Relaxed structures from a DFT study of NH2 adsorbed on Pt(111)

They can include metastable forms and reference structures, such as a clean host or a free molecule. Learned potentials proposed many of the starting structures, and made any amorphous part.

A slab (H2NPt76), relaxed in rev-vdW-DF2 with the first 38 atoms held:
79
Lattice="12.1874 0 0 -6.0937 10.5546 0 0 0 22.5" pbc="T T F"
Pt 0 0 6
Pt 4.811 0.555 6
Pt 9.622 1.111 6
Pt 2.245 1.667 6
Pt 7.056 2.222 6
Pt -0.321 2.777 6
Pt 4.49 3.333 6
Pt 9.301 3.889 6
Pt 1.924 4.444 6
Pt 6.735 5 6
Pt -0.641 5.555 6
Pt 4.169 6.111 6
Pt -3.207 6.666 6
Pt 1.604 7.222 6
Pt 6.414 7.777 6
Pt -0.962 8.333 6
Pt 3.849 8.888 6
Pt -3.528 9.444 6
Pt 1.283 9.999 6
Pt 3.207 0.37 8.283
Pt 8.018 0.926 8.283
Pt 0.641 1.481 8.283
Pt 5.452 2.037 8.283
Pt 10.263 2.592 8.283
Pt 2.886 3.148 8.283
Pt 7.697 3.703 8.283
Pt 0.321 4.259 8.283
Pt 5.132 4.814 8.283
Pt -2.245 5.37 8.283
Pt 2.566 5.925 8.283
Pt 7.377 6.481 8.283
Pt 0 7.036 8.283
Pt 4.811 7.592 8.283
Pt -2.566 8.147 8.283
Pt 2.245 8.703 8.283
Pt -5.132 9.258 8.283
Pt -0.321 9.814 8.283
Pt 4.49 10.369 8.283
Pt 1.605 0.197 10.539
Pt 11.211 1.315 10.541
Pt 1.29 2.97 10.544
Pt -1.276 4.075 10.535
Pt 8.357 5.193 10.526
Pt 0.993 5.736 10.54
Pt 5.769 6.316 10.527
Pt -1.585 6.849 10.536
Pt 3.214 7.407 10.537
Pt -4.169 7.97 10.539
Pt 0.653 8.52 10.54
Pt 5.448 9.093 10.537
Pt -1.924 9.617 10.511
Pt 2.887 10.198 10.541
Pt 6.422 0.753 10.552
Pt 3.856 1.862 10.552
Pt 8.616 2.415 10.619
Pt 6.099 3.526 10.554
Pt 3.567 4.597 10.62
Pt 0.004 0.044 12.833
Pt 4.791 0.495 12.758
Pt 2.254 1.694 12.832
Pt -0.293 2.814 12.842
Pt 9.361 3.954 12.843
Pt 6.791 5.129 12.775
Pt -0.603 5.589 12.833
Pt 4.186 6.196 12.849
Pt -3.169 6.714 12.831
Pt 1.626 7.252 12.843
Pt 6.427 7.846 12.835
Pt -0.938 8.343 12.831
Pt 3.856 8.938 12.838
Pt -3.527 9.474 12.831
Pt 1.298 10.021 12.831
Pt 9.647 1.147 12.851
Pt 7.119 2.299 12.95
Pt 1.939 4.482 12.857
Pt 4.508 3.427 12.95
N 5.769 2.759 14.455
H 5.425 1.966 15.003
H 6.094 3.508 15.074

A slab (H2NPt76), relaxed in rev-vdW-DF2 with the first 38 atoms held:
79
Lattice="12.1874 0 0 -6.0937 10.5546 0 0 0 22.5" pbc="T T F"
Pt 0 0 6
Pt 4.811 0.555 6
Pt 9.622 1.111 6
Pt 2.245 1.667 6
Pt 7.056 2.222 6
Pt -0.321 2.777 6
Pt 4.49 3.333 6
Pt 9.301 3.889 6
Pt 1.924 4.444 6
Pt 6.735 5 6
Pt -0.641 5.555 6
Pt 4.169 6.111 6
Pt -3.207 6.666 6
Pt 1.604 7.222 6
Pt 6.414 7.777 6
Pt -0.962 8.333 6
Pt 3.849 8.888 6
Pt -3.528 9.444 6
Pt 1.283 9.999 6
Pt 3.207 0.37 8.283
Pt 8.018 0.926 8.283
Pt 0.641 1.481 8.283
Pt 5.452 2.037 8.283
Pt 10.263 2.592 8.283
Pt 2.886 3.148 8.283
Pt 7.697 3.703 8.283
Pt 0.321 4.259 8.283
Pt 5.132 4.814 8.283
Pt -2.245 5.37 8.283
Pt 2.566 5.925 8.283
Pt 7.377 6.481 8.283
Pt 0 7.036 8.283
Pt 4.811 7.592 8.283
Pt -2.566 8.147 8.283
Pt 2.245 8.703 8.283
Pt -5.132 9.258 8.283
Pt -0.321 9.814 8.283
Pt 4.49 10.369 8.283
Pt 6.42 0.745 10.537
Pt 11.232 1.296 10.539
Pt 8.668 2.409 10.541
Pt 6.102 3.518 10.534
Pt -1.272 4.075 10.534
Pt 3.534 4.628 10.54
Pt 8.346 5.187 10.539
Pt 0.967 5.736 10.534
Pt 5.779 6.295 10.542
Pt -1.599 6.854 10.541
Pt 3.211 7.407 10.54
Pt -4.166 7.965 10.535
Pt 0.645 8.52 10.541
Pt 5.458 9.071 10.535
Pt -1.919 9.633 10.54
Pt 2.891 10.185 10.54
Pt 1.614 0.195 10.566
Pt 3.843 1.85 10.58
Pt 1.306 2.941 10.592
Pt 12.184 -0.001 12.82
Pt 4.852 0.561 12.831
Pt 9.632 1.127 12.834
Pt 7.077 2.24 12.836
Pt -0.333 2.804 12.826
Pt 4.531 3.37 12.824
Pt 9.312 3.909 12.836
Pt 1.935 4.493 12.826
Pt 6.758 5.016 12.835
Pt -0.629 5.575 12.833
Pt 4.186 6.131 12.837
Pt -3.192 6.677 12.836
Pt 1.617 7.244 12.834
Pt 6.427 7.79 12.835
Pt -0.948 8.346 12.836
Pt 3.856 8.903 12.833
Pt -3.514 9.434 12.819
Pt 1.3 10.012 12.836
Pt 2.265 1.701 12.975
N 2.326 1.618 14.947
H 2.243 0.662 15.31
H 3.168 2.053 15.339
